Relaxed structures: V5Mo2

The outermost plane of V on both faces of a (100) film of V5Mo2 was replaced by Cr, Nb or Ta. The film has 14 atoms in its cell. They relaxed, at the in-plane lattice that an earlier step gave it.

A (100) film of V5Mo2, about 9 Å thick ({332} on the underlying cubic axes), relaxed in PBEsol:
14
Lattice="4.2003 0 0 0 5.0546 0 0 0 21.2738" pbc="T T F"
V 0 0.361 6.743
V 2.1 1.809 7.223
Mo 0 3.09 7.79
V 2.1 4.51 8.357
Mo 0 0.791 9.065
V 2.1 2.159 9.691
V 0 3.558 10.311
V 2.1 4.864 10.962
V 0 1.208 11.583
Mo 2.1 2.576 12.208
V 0 3.911 12.917
Mo 2.1 0.277 13.484
V 0 1.558 14.051
V 2.1 3.006 14.531

A (100) film of V5Mo2, about 9 Å thick ({332} on the underlying cubic axes), relaxed in r2SCAN:
14
Lattice="4.2003 0 0 0 5.0546 0 0 0 21.2738" pbc="T T F"
V 0 0.354 6.696
V 2.1 1.821 7.166
Mo 0 3.085 7.75
V 2.1 4.51 8.325
Mo 0 0.793 9.038
V 2.1 2.161 9.684
V 0 3.561 10.303
V 2.1 4.861 10.971
V 0 1.206 11.59
Mo 2.1 2.574 12.236
V 0 3.911 12.949
Mo 2.1 0.282 13.524
V 0 1.546 14.108
V 2.1 3.013 14.578

A (100) film of V5Mo2, about 9 Å thick ({332} on the underlying cubic axes), with Cr for the outermost V, relaxed in PBEsol:
14
Lattice="4.2003 0 0 0 5.0546 0 0 0 20.7888" pbc="T T F"
Cr 0 0.372 6.57
V 2.1 1.724 6.999
Mo 0 3.101 7.519
V 2.1 4.458 8.119
Mo 0 0.779 8.823
V 2.1 2.144 9.433
V 0 3.539 10.062
V 2.1 4.883 10.727
V 0 1.223 11.356
Mo 2.1 2.588 11.965
V 0 3.963 12.67
Mo 2.1 0.266 13.269
V 0 1.643 13.79
Cr 2.1 2.995 14.219

A (100) film of V5Mo2, about 9 Å thick ({332} on the underlying cubic axes), with Cr for the outermost V, relaxed in r2SCAN:
14
Lattice="4.2003 0 0 0 5.0546 0 0 0 20.7888" pbc="T T F"
Cr 0 0.367 6.522
V 2.1 1.732 6.947
Mo 0 3.095 7.482
V 2.1 4.457 8.093
Mo 0 0.777 8.793
V 2.1 2.144 9.422
V 0 3.538 10.057
V 2.1 4.883 10.732
V 0 1.223 11.366
Mo 2.1 2.589 11.996
V 0 3.965 12.696
Mo 2.1 0.272 13.306
V 0 1.635 13.842
Cr 2.1 3 14.267

A (100) film of V5Mo2, about 9 Å thick ({332} on the underlying cubic axes), with Nb for the outermost V, relaxed in PBEsol:
14
Lattice="4.2003 0 0 0 5.0546 0 0 0 20.7888" pbc="T T F"
Nb 0 0.337 6.327
V 2.1 1.828 6.948
Mo 0 3.086 7.541
V 2.1 4.528 8.12
Mo 0 0.793 8.827
V 2.1 2.145 9.436
V 0 3.567 10.067
V 2.1 4.854 10.721
V 0 1.222 11.352
Mo 2.1 2.574 11.962
V 0 3.893 12.668
Mo 2.1 0.281 13.248
V 0 1.539 13.841
Nb 2.1 3.03 14.462

A (100) film of V5Mo2, about 9 Å thick ({332} on the underlying cubic axes), with Nb for the outermost V, relaxed in r2SCAN:
14
Lattice="4.2003 0 0 0 5.0546 0 0 0 20.7888" pbc="T T F"
Nb 0 0.315 6.259
V 2.1 1.83 6.888
Mo 0 3.08 7.496
V 2.1 4.527 8.09
Mo 0 0.792 8.799
V 2.1 2.143 9.424
V 0 3.57 10.058
V 2.1 4.852 10.731
V 0 1.224 11.365
Mo 2.1 2.574 11.99
V 0 3.894 12.698
Mo 2.1 0.287 13.293
V 0 1.537 13.9
Nb 2.1 3.051 14.53

A (100) film of V5Mo2, about 9 Å thick ({332} on the underlying cubic axes), with Ta for the outermost V, relaxed in PBEsol:
14
Lattice="4.2003 0 0 0 5.0546 0 0 0 20.7888" pbc="T T F"
Ta 0 0.331 6.331
V 2.1 1.835 6.942
Mo 0 3.071 7.536
V 2.1 4.535 8.096
Mo 0 0.791 8.83
V 2.1 2.151 9.439
V 0 3.57 10.07
V 2.1 4.852 10.718
V 0 1.216 11.35
Mo 2.1 2.576 11.959
V 0 3.886 12.693
Mo 2.1 0.295 13.253
V 0 1.532 13.847
Ta 2.1 3.036 14.458

A (100) film of V5Mo2, about 9 Å thick ({332} on the underlying cubic axes), with Ta for the outermost V, relaxed in r2SCAN:
14
Lattice="4.2003 0 0 0 5.0546 0 0 0 20.7888" pbc="T T F"
Ta 0 0.314 6.271
V 2.1 1.839 6.88
Mo 0 3.064 7.491
V 2.1 4.535 8.062
Mo 0 0.791 8.801
V 2.1 2.151 9.43
V 0 3.572 10.061
V 2.1 4.849 10.728
V 0 1.216 11.359
Mo 2.1 2.576 11.988
V 0 3.887 12.726
Mo 2.1 0.303 13.298
V 0 1.528 13.909
Ta 2.1 3.053 14.518
